Relaxed point defects in Mg2TeSe (R3m)

Each is one defect in a periodic cell, named by the atoms that it adds and removes. Nearby atoms may have rearranged, and its site needn't be the most stable one. Unless it was free, the lattice is the bulk crystal's, which may come from another functional.

One Te vacancy (Mg24Se12Te11, charge +2), relaxed in r2SCAN+rVV10:
47
Lattice="-8.7358 2.5218 -7.1566 -2.1839 -8.8263 -7.1566 -10.9197 1.2609 7.1566" pbc="T T T"
Se -10.904 -6.297 -11.632
Mg -10.96 -3.76 -10.948
Te -15.382 -3.704 -8.258
Te -4.311 -7.504 -8.217
Te -10.934 -3.782 -8.177
Te -6.536 -3.772 -8.223
Te -8.656 0.017 -8.217
Mg -13.183 -4.989 -7.208
Mg -8.706 -5.027 -7.184
Mg -10.883 -1.251 -7.152
Mg -4.392 -5.012 -7.078
Mg -6.536 -1.296 -7.078
Mg -15.215 -1.216 -7.1
Mg -17.087 -5.284 -6.955
Mg -9.143 2.285 -6.911
Se -8.755 -5.054 -4.603
Se -13.146 -5.029 -4.616
Se -15.26 -1.244 -4.561
Se -10.898 -1.224 -4.585
Se -13.061 2.522 -4.583
Mg -10.954 -6.325 -4.511
Se -17.477 -5.047 -4.509
Se -4.388 -5.043 -4.539
Se -19.661 -1.266 -4.51
Se -6.561 -1.28 -4.54
Mg -6.566 -6.328 -3.889
Mg -13.059 -2.494 -3.898
Mg -8.763 -2.522 -3.889
Mg -15.241 1.285 -3.896
Mg -15.276 -6.359 -3.825
Mg -17.424 -2.495 -3.835
Mg -4.383 -2.531 -3.812
Mg -6.55 1.213 -3.791
Mg -10.927 1.256 -3.742
Te -13.134 -2.577 -1.107
Te -8.72 -2.643 -1.101
Te -15.348 1.264 -1.105
Te -4.32 -2.493 -1.046
Te -6.558 1.249 -1.02
Te -10.938 1.25 -0.979
Mg -8.727 -0.097 -0.052
Mg -13.157 -0.032 -0.026
Mg -4.34 0.029 0.006
Mg -10.938 -3.331 0.2
Se -13.135 -0.019 2.547
Se -8.745 -0.046 2.54
Mg -10.961 -1.226 3.331

One Te vacancy (Mg24Se12Te11, charge -2), relaxed in r2SCAN+rVV10:
47
Lattice="-8.7358 2.5218 -7.1566 -2.1839 -8.8263 -7.1566 -10.9197 1.2609 7.1566" pbc="T T T"
Se -10.951 -6.364 -11.662
Mg -10.831 -3.809 -11.12
Te -4.317 -7.562 -8.312
Te -15.361 -3.895 -8.161
Te -6.562 -3.811 -8.211
Te -10.916 -3.697 -8.236
Te -8.645 0.374 -8.081
Mg -18.139 -4.686 -7.753
Mg -8.787 -5.095 -7.171
Mg -15.322 -1.34 -7.172
Mg -10.788 -1.143 -7.163
Mg -13.064 -5.017 -7.06
Se -17.594 -4.976 -4.856
Se -8.701 -5.076 -4.612
Se -4.352 -5.061 -4.591
Se -15.255 -1.312 -4.588
Se -10.896 -1.285 -4.581
Se -6.558 -1.293 -4.588
Se -13.088 2.501 -4.593
Se -13.015 -5.112 -4.485
Se -19.606 -1.12 -4.415
Mg -15.377 -6.196 -3.971
Mg -17.493 -2.544 -3.862
Mg -4.36 -2.534 -3.853
Mg -6.539 1.274 -3.886
Mg -6.54 -6.309 -3.793
Mg -13.079 -2.586 -3.81
Mg -8.727 -2.596 -3.798
Mg -15.291 1.214 -3.822
Mg -10.921 1.228 -3.801
Mg -10.669 -6.519 -3.322
Te -6.566 1.164 -1.075
Te -8.94 -2.815 -1.002
Te -13.053 -2.504 -1.024
Te -4.376 -2.55 -1.047
Te -15.303 1.341 -1.048
Te -10.897 1.267 -1.012
Mg -15.239 -3.804 -0.018
Mg -8.775 -0.208 -0.045
Mg -17.493 0.026 -0.043
Mg -13.134 0.031 0.009
Mg -4.297 0.011 -0.013
Mg -12.686 -6.91 0.094
Mg -11.223 -4.337 0.206
Se -8.689 -0.058 2.509
Se -13.12 0.036 2.586
Mg -10.87 -1.144 3.431

One Te vacancy (Mg24Se12Te11, charge -1, atomic moments summing to 0.3 μB), relaxed in r2SCAN+rVV10:
47
Lattice="-8.7358 2.5218 -7.1566 -2.1839 -8.8263 -7.1566 -10.9197 1.2609 7.1566" pbc="T T T"
Se -10.907 -6.275 -11.762
Mg -10.899 -3.781 -10.974
Te -4.269 -7.548 -8.272
Te -15.387 -3.871 -8.156
Te -6.606 -3.8 -8.203
Te -10.946 -3.712 -8.163
Te -8.662 0.293 -8.157
Mg -18.059 -4.726 -7.568
Mg -8.799 -5.109 -7.127
Mg -13.109 -5.048 -7.052
Mg -15.295 -1.32 -7.149
Mg -10.814 -1.142 -7.143
Se -17.563 -4.994 -4.804
Se -8.732 -5.087 -4.555
Se -4.367 -5.049 -4.583
Se -15.262 -1.313 -4.566
Se -10.888 -1.259 -4.568
Se -6.571 -1.271 -4.589
Se -13.083 2.51 -4.591
Se -13.008 -5.113 -4.469
Se -19.663 -1.225 -4.525
Mg -15.355 -6.227 -3.929
Mg -17.504 -2.549 -3.855
Mg -4.373 -2.518 -3.854
Mg -6.547 1.29 -3.876
Mg -6.537 -6.314 -3.79
Mg -13.069 -2.565 -3.796
Mg -8.726 -2.572 -3.796
Mg -15.277 1.216 -3.824
Mg -10.88 1.276 -3.849
Mg -10.773 -6.461 -3.461
Te -4.368 -2.536 -1.051
Te -6.552 1.177 -1.067
Te -8.889 -2.759 -0.997
Te -13.042 -2.544 -1.005
Te -10.884 1.268 -1.048
Te -15.313 1.353 -1.047
Mg -12.653 -7.072 -0.043
Mg -15.288 -3.771 -0.014
Mg -8.762 -0.157 -0.014
Mg -17.494 0.028 -0.032
Mg -13.121 0.031 -0.01
Mg -4.278 0.016 -0.009
Mg -11.088 -4.317 0.056
Se -8.711 -0.054 2.553
Se -13.122 0.029 2.567
Mg -10.913 -1.226 3.353

One Mg vacancy (Mg23Se12Te12, charge -2), relaxed in r2SCAN+rVV10:
47
Lattice="-8.7358 2.5218 -7.1566 -2.1839 -8.8263 -7.1566 -10.9197 1.2609 7.1566" pbc="T T T"
Se -10.938 -6.317 -11.743
Mg -10.908 -3.802 -10.977
Te -4.373 -7.584 -8.191
Te -15.283 -3.806 -8.218
Te -10.927 -3.809 -8.194
Te -6.544 -3.777 -8.234
Te -8.755 0 -8.192
Mg -17.576 -4.97 -7.183
Mg -8.716 -5.034 -7.067
Mg -10.924 -1.281 -7.127
Mg -13.128 -5.046 -7.038
Se -17.503 -5.04 -4.59
Se -8.644 -4.992 -4.581
Se -4.329 -5.041 -4.583
Se -19.666 -1.295 -4.592
Se -15.282 -1.259 -4.588
Se -10.925 -1.27 -4.565
Se -6.529 -1.23 -4.583
Se -13.113 2.52 -4.563
Se -13.168 -5.025 -4.547
Mg -6.579 -6.25 -3.859
Mg -15.263 -6.249 -3.856
Mg -13.132 -2.597 -3.852
Mg -8.702 -2.574 -3.861
Mg -17.462 -2.519 -3.864
Mg -15.365 1.272 -3.851
Mg -4.353 -2.515 -3.845
Mg -10.944 1.245 -3.83
Mg -6.56 1.279 -3.819
Te -10.925 -6.312 -1.253
Te -8.754 -2.508 -1.063
Te -13.079 -2.512 -1.039
Te -4.38 -2.527 -1.047
Te -15.265 1.275 -1.038
Te -10.901 1.269 -1.046
Te -6.574 1.263 -1.036
Mg -12.993 -7.505 -0.021
Mg -10.907 -3.915 -0.029
Mg -15.269 -3.782 -0.003
Mg -6.588 -3.803 -0.002
Mg -17.46 0.016 -0.002
Mg -13.085 0.008 0.033
Mg -4.383 0.006 0.033
Mg -8.747 -0.023 0.119
Se -8.75 -0.07 2.609
Se -13.097 0.001 2.601
Mg -10.858 -1.274 3.299

One Mg vacancy (Mg23Se12Te12, charge -1, atomic moments summing to 0.6 μB), relaxed in r2SCAN+rVV10:
47
Lattice="-8.7358 2.5218 -7.1566 -2.1839 -8.8263 -7.1566 -10.9197 1.2609 7.1566" pbc="T T T"
Se -10.92 -6.307 -11.801
Mg -10.912 -3.805 -10.989
Te -4.409 -7.553 -8.227
Te -15.242 -3.797 -8.21
Te -10.915 -3.805 -8.198
Te -6.575 -3.795 -8.212
Te -8.746 -0.041 -8.228
Mg -17.483 -5.024 -7.219
Mg -4.368 -5.033 -7.136
Mg -15.307 -1.275 -7.134
Mg -10.927 -1.281 -7.118
Mg -6.544 -1.265 -7.135
Mg -13.088 -5.054 -7.02
Mg -8.756 -5.057 -7.024
Se -17.529 -5.026 -4.634
Se -4.328 -5.04 -4.572
Se -19.668 -1.323 -4.633
Se -15.29 -1.265 -4.573
Se -10.917 -1.263 -4.56
Se -6.528 -1.231 -4.571
Se -13.102 2.521 -4.56
Se -13.171 -5.016 -4.512
Se -8.644 -4.993 -4.516
Mg -15.29 -6.251 -3.883
Mg -13.126 -2.568 -3.853
Mg -17.468 -2.522 -3.853
Mg -15.338 1.261 -3.854
Mg -6.553 -6.268 -3.847
Mg -8.703 -2.545 -3.846
Mg -4.354 -2.515 -3.838
Mg -10.926 1.255 -3.845
Mg -6.565 1.276 -3.831
Te -10.936 -6.318 -1.211
Te -8.725 -2.484 -1.054
Te -10.887 1.277 -1.052
Te -13.107 -2.5 -1.049
Te -4.372 -2.523 -1.043
Te -15.269 1.243 -1.05
Te -6.571 1.274 -1.041
Mg -10.908 -3.81 -0.062
Mg -13.072 0.016 0.04
Mg -4.389 0.004 0.039
Mg -8.736 0.01 0.135
Se -8.744 -0.076 2.643
Se -13.096 0.002 2.599
Mg -10.872 -1.294 3.272
Mg -10.94 1.25 7.076

One interstitial Se atom (Mg24Se13Te12, charge -2), relaxed in r2SCAN+rVV10:
49
Lattice="-8.7358 2.5218 -7.1566 -2.1839 -8.8263 -7.1566 -10.9197 1.2609 7.1566" pbc="T T T"
Se -10.93 -6.311 -11.617
Mg -10.622 -3.865 -10.824
Te -15.277 -3.783 -8.276
Te -4.394 -7.491 -8.126
Te -8.683 -0.059 -8.125
Te -8.713 -7.424 -8.026
Te -10.787 -3.833 -8.028
Mg -17.48 -5.103 -7.252
Mg -13.094 -5.013 -7.128
Mg -10.929 -1.26 -7.111
Mg -4.615 -4.909 -6.957
Mg -6.559 -1.541 -6.956
Mg -8.821 2.474 -7.019
Mg -8.503 -4.908 -6.828
Se -6.594 -3.807 -5.374
Se -17.421 -4.972 -4.704
Se -19.569 -1.253 -4.703
Se -15.114 -1.16 -4.723
Se -13.27 -5.053 -4.558
Se -10.852 -1.281 -4.538
Se -13.089 2.589 -4.538
Se -3.935 -5.225 -4.418
Se -6.491 -0.796 -4.416
Se -9.181 -5.299 -4.311
Mg -17.308 -2.427 -4.187
Mg -6.552 -6.066 -3.952
Mg -4.553 -2.629 -3.975
Mg -8.528 -2.639 -3.95
Mg -15.409 -6.332 -3.773
Mg -13.054 -2.525 -3.818
Mg -15.266 1.305 -3.816
Mg -10.934 1.253 -3.786
Mg -11.257 -6.499 -3.729
Mg -6.473 1.56 -3.666
Te -17.482 -2.527 -1.546
Te -8.731 -2.512 -1.118
Te -4.315 -2.492 -1.14
Te -11.025 -6.365 -0.956
Te -13.225 -2.528 -1.033
Te -15.354 1.159 -1.03
Te -10.927 1.257 -0.997
Mg -10.977 -3.76 -0.095
Mg -6.495 -3.75 -0.115
Mg -8.705 -0.005 0.03
Mg -4.372 -0.01 0.046
Mg -13.118 -0.008 0.057
Se -8.828 -0.138 2.6
Se -13.158 -0.031 2.62
Mg -11.005 -1.352 3.384

One interstitial Se atom (Mg24Se13Te12, charge -1, atomic moments summing to 0.6 μB), loosely relaxed in r2SCAN+rVV10:
49
Lattice="-8.7358 2.5218 -7.1566 -2.1839 -8.8263 -7.1566 -10.9197 1.2609 7.1566" pbc="T T T"
Se -10.911 -6.299 -11.635
Mg -10.677 -3.822 -10.885
Te -4.379 -7.525 -8.152
Te -15.275 -3.772 -8.24
Te -8.711 -0.028 -8.154
Te -10.853 -3.808 -8.086
Mg -17.466 -5.084 -7.213
Mg -13.11 -5.031 -7.121
Mg -10.919 -1.254 -7.108
Mg -4.537 -4.976 -7.046
Mg -6.58 -1.436 -7.047
Mg -8.794 2.489 -7.034
Mg -8.676 -5.01 -6.916
Se -6.938 -4.004 -5.372
Se -17.418 -4.95 -4.658
Se -19.547 -1.262 -4.657
Se -15.09 -1.148 -4.697
Se -13.246 -5.04 -4.557
Se -4.011 -5.119 -4.489
Se -10.845 -1.263 -4.542
Se -6.439 -0.913 -4.489
Se -13.068 2.586 -4.544
Se -9.16 -5.29 -4.178
Mg -17.262 -2.401 -4.124
Mg -6.504 -6.16 -3.887
Mg -8.587 -2.552 -3.886
Mg -4.44 -2.563 -3.917
Mg -15.386 -6.318 -3.791
Mg -13.03 -2.517 -3.81
Mg -15.247 1.321 -3.811
Mg -10.912 1.266 -3.791
Mg -11.307 -6.529 -3.714
Mg -6.464 1.492 -3.729
Te -17.451 -2.506 -1.447
Te -8.721 -2.512 -1.083
Te -4.309 -2.488 -1.116
Te -10.994 -6.349 -0.957
Te -13.181 -2.533 -1.035
Te -15.335 1.196 -1.036
Te -10.927 1.257 -1.009
Te -6.542 1.331 -0.929
Mg -10.95 -3.76 -0.055
Mg -6.484 -3.743 -0.085
Mg -13.117 -0.009 0.036
Mg -8.73 -0.01 0.037
Mg -4.362 -0.003 0.047
Se -8.804 -0.126 2.6
Se -13.113 -0.004 2.601
Mg -10.982 -1.339 3.364

One interstitial Te atom (Mg24Se12Te13, charge -2), loosely relaxed in r2SCAN+rVV10:
49
Lattice="-8.7358 2.5218 -7.1566 -2.1839 -8.8263 -7.1566 -10.9197 1.2609 7.1566" pbc="T T T"
Se -10.935 -6.329 -11.633
Mg -10.548 -3.889 -10.851
Te -15.289 -3.812 -8.275
Te -4.394 -7.52 -8.166
Te -8.701 -0.071 -8.176
Te -10.821 -3.849 -8.063
Mg -17.504 -5.129 -7.279
Mg -13.105 -5.037 -7.138
Mg -10.924 -1.281 -7.148
Mg -4.541 -4.95 -7.034
Mg -6.557 -1.506 -7.042
Mg -8.837 2.443 -7.028
Mg -8.633 -5.005 -6.837
Te -6.595 -3.867 -5.336
Se -19.527 -1.271 -4.754
Se -15.097 -1.165 -4.789
Se -17.42 -4.971 -4.741
Se -13.301 -5.06 -4.58
Se -10.879 -1.271 -4.578
Se -13.08 2.535 -4.569
Se -3.816 -5.225 -4.462
Se -6.453 -0.762 -4.474
Se -9.275 -5.343 -4.301
Mg -17.273 -2.431 -4.222
Mg -4.438 -2.593 -3.985
Mg -6.514 -6.222 -3.911
Mg -8.636 -2.601 -3.934
Mg -13.064 -2.537 -3.87
Mg -15.278 1.278 -3.865
Mg -15.428 -6.331 -3.809
Mg -10.922 1.24 -3.797
Mg -11.328 -6.543 -3.736
Mg -6.464 1.57 -3.704
Te -17.489 -2.558 -1.596
Te -4.301 -2.497 -1.167
Te -13.202 -2.534 -1.096
Te -8.745 -2.525 -1.131
Te -15.343 1.149 -1.091
Te -11.051 -6.401 -0.968
Te -10.932 1.245 -1.018
Te -6.542 1.348 -0.912
Mg -6.492 -3.758 -0.18
Mg -10.983 -3.796 -0.133
Mg -13.124 -0.026 0.012
Mg -8.722 -0.026 0.014
Mg -4.369 -0.019 0.016
Se -8.834 -0.168 2.573
Se -13.112 -0.016 2.572
Mg -10.998 -1.389 3.337

One interstitial Te atom (Mg24Se12Te13, charge -1, atomic moments summing to 0.6 μB), relaxed in r2SCAN+rVV10:
49
Lattice="-8.7358 2.5218 -7.1566 -2.1839 -8.8263 -7.1566 -10.9197 1.2609 7.1566" pbc="T T T"
Se -10.92 -6.303 -11.752
Mg -10.603 -3.786 -11.19
Te -10.842 -3.657 -8.494
Te -6.497 -3.721 -8.369
Te -8.69 0.026 -8.272
Te -4.368 -7.597 -8.152
Te -14.969 -3.898 -7.977
Mg -17.319 -5.049 -7.155
Mg -10.911 -1.213 -7.242
Mg -21.786 -5.05 -7.147
Mg -8.764 -4.897 -7.132
Mg -12.613 -5.023 -6.79
Se -10.439 -4.62 -5.028
Se -4.006 -5.085 -4.696
Se -15.113 -1.261 -4.664
Se -19.426 -1.243 -4.739
Se -10.921 -1.114 -4.666
Se -17.567 -5.008 -4.603
Te -7.457 -4.772 -4.646
Se -6.525 -1.088 -4.623
Se -13.046 2.439 -4.512
Se -13.582 -5.207 -4.384
Mg -8.785 -2.441 -3.957
Mg -12.943 -2.687 -3.93
Mg -4.484 -2.616 -3.924
Mg -17.27 -2.492 -3.949
Mg -15.638 -6.499 -3.757
Mg -15.255 1.204 -3.825
Mg -10.871 1.265 -3.764
Mg -6.581 1.337 -3.792
Mg -11.408 -6.509 -3.717
Mg -5.859 -6.606 -3.534
Te -8.652 -2.503 -1.157
Te -13.045 -2.495 -1.146
Te -4.361 -2.442 -1.14
Te -15.217 1.261 -1.063
Te -10.82 -6.336 -1.028
Te -10.815 1.351 -0.966
Te -6.525 1.352 -0.999
Mg -15.274 -3.752 -0.083
Mg -6.478 -3.801 -0.076
Mg -10.845 -3.747 -0.13
Mg -17.429 0.022 -0.021
Mg -13.013 0.014 -0.008
Mg -8.67 -0.021 0.019
Mg -4.377 0.033 0.087
Se -13.167 -0.116 2.547
Se -8.746 -0.104 2.585
Mg -10.948 -1.327 3.267

Se in place of one Mg atom (Mg23Se13Te12, charge -2), relaxed in r2SCAN+rVV10:
48
Lattice="-8.7358 2.5218 -7.1566 -2.1839 -8.8263 -7.1566 -10.9197 1.2609 7.1566" pbc="T T T"
Se -10.138 -5.849 -12.881
Mg -10.814 -3.924 -11.19
Se -11.341 -6.544 -10.799
Te -15.247 -3.806 -8.275
Te -10.871 -3.725 -8.298
Te -4.147 -7.716 -8.193
Te -6.504 -3.76 -8.24
Te -8.752 0.269 -8.19
Mg -10.826 -1.182 -7.272
Mg -4.371 -5.21 -7.24
Mg -17.477 -5.016 -7.183
Mg -13.029 -5.041 -7.229
Mg -8.713 -5.032 -7.228
Mg -6.697 -1.189 -7.242
Se -13.095 -5.098 -4.654
Se -11.016 -1.379 -4.673
Se -6.584 -1.212 -4.65
Se -13.258 2.501 -4.676
Se -4.341 -5.095 -4.649
Se -17.35 -5.039 -4.617
Se -8.704 -5.024 -4.647
Se -15.304 -1.27 -4.633
Se -19.588 -1.155 -4.612
Mg -6.627 1.426 -4.038
Mg -10.891 -6.287 -3.859
Mg -6.525 -6.329 -3.908
Mg -13.162 -2.618 -3.882
Mg -4.437 -2.561 -3.898
Mg -17.491 -2.534 -3.875
Mg -8.744 -2.484 -3.905
Mg -15.403 1.261 -3.883
Mg -11.309 1.041 -3.811
Mg -15.278 -6.34 -3.749
Te -10.881 -6.283 -1.117
Te -13.121 -2.556 -1.094
Te -8.737 -2.48 -1.115
Te -4.394 -2.537 -1.108
Te -15.326 1.26 -1.093
Te -6.478 1.274 -1.146
Te -11.038 1.193 -0.979
Mg -6.57 -3.795 -0.052
Mg -4.255 0.041 -0.118
Mg -8.698 0.06 -0.075
Mg -10.899 -3.805 -0.02
Mg -13.219 -0.068 0.056
Se -8.781 0.038 2.501
Se -13.17 -0.038 2.59
Mg -10.945 -1.231 3.411

Se in place of one Mg atom (Mg23Se13Te12, charge -4), relaxed in r2SCAN+rVV10:
48
Lattice="-8.7358 2.5218 -7.1566 -2.1839 -8.8263 -7.1566 -10.9197 1.2609 7.1566" pbc="T T T"
Se -10.946 -6.316 -11.851
Mg -10.635 -3.814 -11.295
Te -10.945 -3.9 -8.654
Te -6.613 -3.857 -8.306
Te -4.465 -7.708 -8.11
Te -15.204 -3.886 -8.097
Te -8.849 -0.222 -8.123
Mg -17.585 -5.015 -7.18
Mg -15.297 -1.31 -7.155
Mg -6.562 -1.366 -7.094
Mg -8.988 -4.931 -6.894
Mg -10.936 -1.741 -6.822
Mg -12.917 -4.901 -6.671
Se -10.943 -3.93 -5.236
Se -4.081 -5.105 -4.708
Se -7.761 -4.766 -4.682
Se -19.399 -1.319 -4.724
Se -17.772 -5.118 -4.595
Se -15.145 -1.203 -4.594
Se -6.561 -1.224 -4.519
Se -13.163 2.546 -4.452
Se -14.042 -4.858 -4.381
Se -10.88 -0.786 -4.357
Mg -8.937 -2.614 -3.968
Mg -17.207 -2.642 -3.901
Mg -12.851 -2.621 -3.905
Mg -4.48 -2.684 -3.799
Mg -15.386 1.249 -3.786
Mg -15.705 -6.496 -3.736
Mg -6.197 -6.339 -3.711
Mg -6.74 1.23 -3.714
Mg -10.925 1.565 -3.59
Te -10.958 -6.381 -1.294
Te -13.061 -2.537 -1.056
Te -8.717 -2.541 -1.135
Te -4.275 -2.678 -0.975
Te -15.295 1.203 -0.978
Te -6.61 1.266 -0.897
Te -10.912 1.399 -0.787
Mg -10.863 -3.938 -0.126
Mg -15.327 -3.822 -0.091
Mg -19.59 3.663 -0.114
Mg -4.448 -0.135 0.139
Mg -13.079 -0.037 0.094
Mg -8.786 -0.098 0.151
Se -13.183 -0.165 2.661
Se -8.798 -0.132 2.658
Mg -10.88 -1.392 3.372

Se in place of one Mg atom (Mg23Se13Te12, charge -1, atomic moments summing to 0.6 μB), loosely relaxed in r2SCAN+rVV10:
48
Lattice="-8.7358 2.5218 -7.1566 -2.1839 -8.8263 -7.1566 -10.9197 1.2609 7.1566" pbc="T T T"
Mg -10.883 -3.831 -11.152
Se -11.279 -6.513 -11.086
Te -15.3 -3.801 -8.276
Te -10.903 -3.732 -8.297
Te -6.549 -3.778 -8.234
Te -4.139 -7.692 -8.14
Te -8.732 0.265 -8.139
Mg -10.835 -1.182 -7.281
Mg -4.399 -5.177 -7.24
Mg -8.749 -5.052 -7.223
Mg -13.076 -5.027 -7.224
Mg -6.684 -1.218 -7.239
Mg -17.44 -5.09 -7.117
Se -20.77 -4.424 -5.792
Se -4.376 -5.083 -4.651
Se -11.008 -1.38 -4.684
Se -13.25 2.503 -4.684
Se -17.364 -5.059 -4.554
Se -13.124 -5.098 -4.648
Se -8.746 -5.049 -4.636
Se -15.312 -1.276 -4.627
Se -19.615 -1.16 -4.554
Se -6.591 -1.246 -4.649
Mg -6.576 1.319 -3.995
Mg -10.939 -6.316 -3.937
Mg -6.551 -6.335 -3.911
Mg -13.162 -2.606 -3.886
Mg -4.425 -2.554 -3.906
Mg -17.489 -2.532 -3.853
Mg -8.761 -2.506 -3.908
Mg -15.39 1.252 -3.886
Mg -11.311 1.034 -3.843
Mg -15.269 -6.359 -3.703
Te -10.825 -6.25 -1.11
Te -13.138 -2.537 -1.095
Te -8.758 -2.522 -1.116
Te -4.396 -2.538 -1.122
Te -15.319 1.241 -1.095
Te -10.986 1.223 -1.051
Te -6.498 1.248 -1.141
Mg -8.708 0.016 -0.067
Mg -4.257 0.032 -0.124
Mg -6.565 -3.791 -0.041
Mg -10.945 -3.734 0.04
Mg -13.17 -0.038 0.042
Se -8.793 0.009 2.509
Se -13.155 -0.029 2.586
Mg -10.958 -1.217 3.454

Se in place of one Mg atom (Mg23Se13Te12, charge -3, atomic moments summing to 0.6 μB), loosely relaxed in r2SCAN+rVV10:
48
Lattice="-8.7358 2.5218 -7.1566 -2.1839 -8.8263 -7.1566 -10.9197 1.2609 7.1566" pbc="T T T"
Se -10.919 -6.297 -11.792
Mg -10.721 -3.773 -11.256
Te -10.92 -3.838 -8.558
Te -6.601 -3.847 -8.319
Te -15.23 -3.847 -8.179
Te -4.398 -7.695 -8.093
Te -8.821 -0.2 -8.103
Mg -17.54 -5.039 -7.157
Mg -15.294 -1.304 -7.151
Mg -6.551 -1.367 -7.078
Mg -8.943 -5.003 -7.016
Mg -10.956 -1.653 -6.877
Mg -12.934 -4.922 -6.848
Se -11.158 -4.295 -4.984
Se -4.192 -5.087 -4.685
Se -7.946 -4.677 -4.746
Se -19.46 -1.324 -4.708
Se -17.642 -5.121 -4.564
Se -14.101 -4.78 -4.561
Se -15.163 -1.195 -4.591
Se -6.523 -1.2 -4.5
Se -13.151 2.545 -4.475
Se -10.864 -0.895 -4.422
Mg -17.262 -2.594 -3.909
Mg -12.888 -2.581 -3.88
Mg -8.868 -2.506 -3.858
Mg -6.354 -6.307 -3.779
Mg -4.434 -2.638 -3.789
Mg -15.378 1.258 -3.777
Mg -15.586 -6.558 -3.693
Mg -6.659 1.264 -3.723
Mg -10.916 1.509 -3.654
Te -10.922 -6.414 -1.264
Te -13.06 -2.561 -1.058
Te -8.728 -2.535 -1.075
Te -4.291 -2.648 -0.978
Te -15.278 1.189 -0.969
Te -6.595 1.229 -0.916
Te -10.902 1.355 -0.855
Mg -10.872 -3.97 -0.116
Mg -15.327 -3.807 -0.09
Mg -19.541 3.664 -0.058
Mg -13.065 -0.052 0.08
Mg -4.411 -0.114 0.121
Mg -8.78 -0.081 0.185
Se -13.127 -0.184 2.651
Se -8.785 -0.113 2.683
Mg -10.843 -1.399 3.392

Te in place of one Mg atom (Mg23Se12Te13, charge +4), loosely relaxed in r2SCAN+rVV10:
48
Lattice="-8.7358 2.5218 -7.1566 -2.1839 -8.8263 -7.1566 -10.9197 1.2609 7.1566" pbc="T T T"
Se -10.957 -6.285 -11.883
Mg -10.994 -3.607 -11.063
Te -11.016 -3.855 -8.309
Te -6.815 -3.556 -8.252
Te -4.764 -7.417 -8.222
Te -15.347 -3.741 -8.241
Te -8.544 -0.142 -8.172
Mg -13.188 -5.114 -7.139
Mg -8.84 -5.031 -7.083
Mg -4.528 -4.788 -7.112
Mg -10.92 -1.386 -7.103
Mg -15.251 -1.241 -7.087
Mg -17.286 -5.174 -6.967
Se -13.119 -5.081 -4.57
Se -8.769 -5.051 -4.556
Se -4.46 -4.998 -4.601
Se -10.9 -1.336 -4.581
Se -19.686 -1.23 -4.556
Se -17.453 -4.995 -4.471
Se -15.272 -1.254 -4.548
Se -6.522 -1.278 -4.463
Se -13.152 2.524 -4.526
Mg -10.932 -6.33 -3.986
Mg -15.28 -6.324 -3.937
Mg -6.598 -6.303 -3.871
Mg -13.108 -2.549 -3.886
Mg -17.466 -2.438 -3.895
Mg -11.094 1.128 -3.883
Mg -6.455 1.21 -3.87
Mg -8.73 -2.552 -3.819
Mg -4.33 -2.518 -3.794
Mg -15.303 1.238 -3.819
Te -13.167 -2.587 -1.1
Te -8.723 -2.592 -1.05
Te -10.776 1.242 -1.142
Te -6.522 1.33 -1.109
Te -10.661 -6.259 -1.039
Te -4.285 -2.579 -1.036
Te -15.085 1.26 -1.045
Te -13.151 -7.464 -0.183
Mg -12.937 -0.079 0.018
Mg -8.664 -0.081 0.017
Mg -10.963 -3.642 0.07
Mg -4.57 -0.173 0.138
Mg -17.115 0.027 0.22
Se -13.078 -0.007 2.596
Se -8.714 -0.016 2.581
Mg -10.896 -1.232 3.199

Mg in place of one Se atom (Mg25Se11Te12, charge +2), relaxed in r2SCAN+rVV10:
48
Lattice="-8.7358 2.5218 -7.1566 -2.1839 -8.8263 -7.1566 -10.9197 1.2609 7.1566" pbc="T T T"
Mg -10.93 -6.31 -13.764
Mg -10.897 -3.288 -11.074
Mg -10.939 -6.318 -9.915
Te -10.94 -3.856 -8.33
Te -15.295 -3.771 -8.256
Te -6.575 -3.794 -8.245
Te -4.267 -7.615 -8.066
Te -8.73 0.114 -8.067
Mg -10.922 -1.236 -7.232
Mg -17.446 -5.032 -7.144
Mg -13.184 -5.029 -7.117
Mg -8.706 -5.029 -7.115
Se -10.962 -1.404 -4.679
Se -13.057 -5.086 -4.576
Se -8.778 -5.07 -4.573
Se -17.296 -5.032 -4.568
Se -4.431 -4.991 -4.65
Se -15.28 -1.257 -4.599
Se -6.538 -1.344 -4.649
Se -19.558 -1.116 -4.568
Mg -6.576 -6.289 -3.865
Mg -13.158 -2.588 -3.851
Mg -8.734 -2.554 -3.863
Mg -4.343 -2.508 -3.899
Mg -11.389 0.988 -3.941
Mg -6.111 1.032 -3.92
Mg -17.442 -2.505 -3.849
Mg -15.371 1.245 -3.849
Mg -15.168 -6.337 -3.724
Mg -10.923 -6.308 -3.682
Te -10.885 1.283 -1.191
Te -6.622 1.278 -1.175
Te -13.071 -2.504 -1.076
Te -8.728 -2.533 -1.098
Te -4.385 -2.533 -1.125
Te -15.255 1.279 -1.074
Te -11.011 -6.358 -0.85
Mg -15.283 -3.759 -0.06
Mg -17.45 -0.005 -0.058
Mg -4.346 -0.018 -0.074
Mg -10.897 -3.767 0.013
Mg -6.553 -3.784 0.001
Mg -8.763 -0.075 0.04
Mg -13.13 -0.016 0.023
Se -4.512 0.032 2.479
Se -13.071 0.019 2.58
Se -8.748 0.06 2.581
Mg -10.888 -1.142 3.432
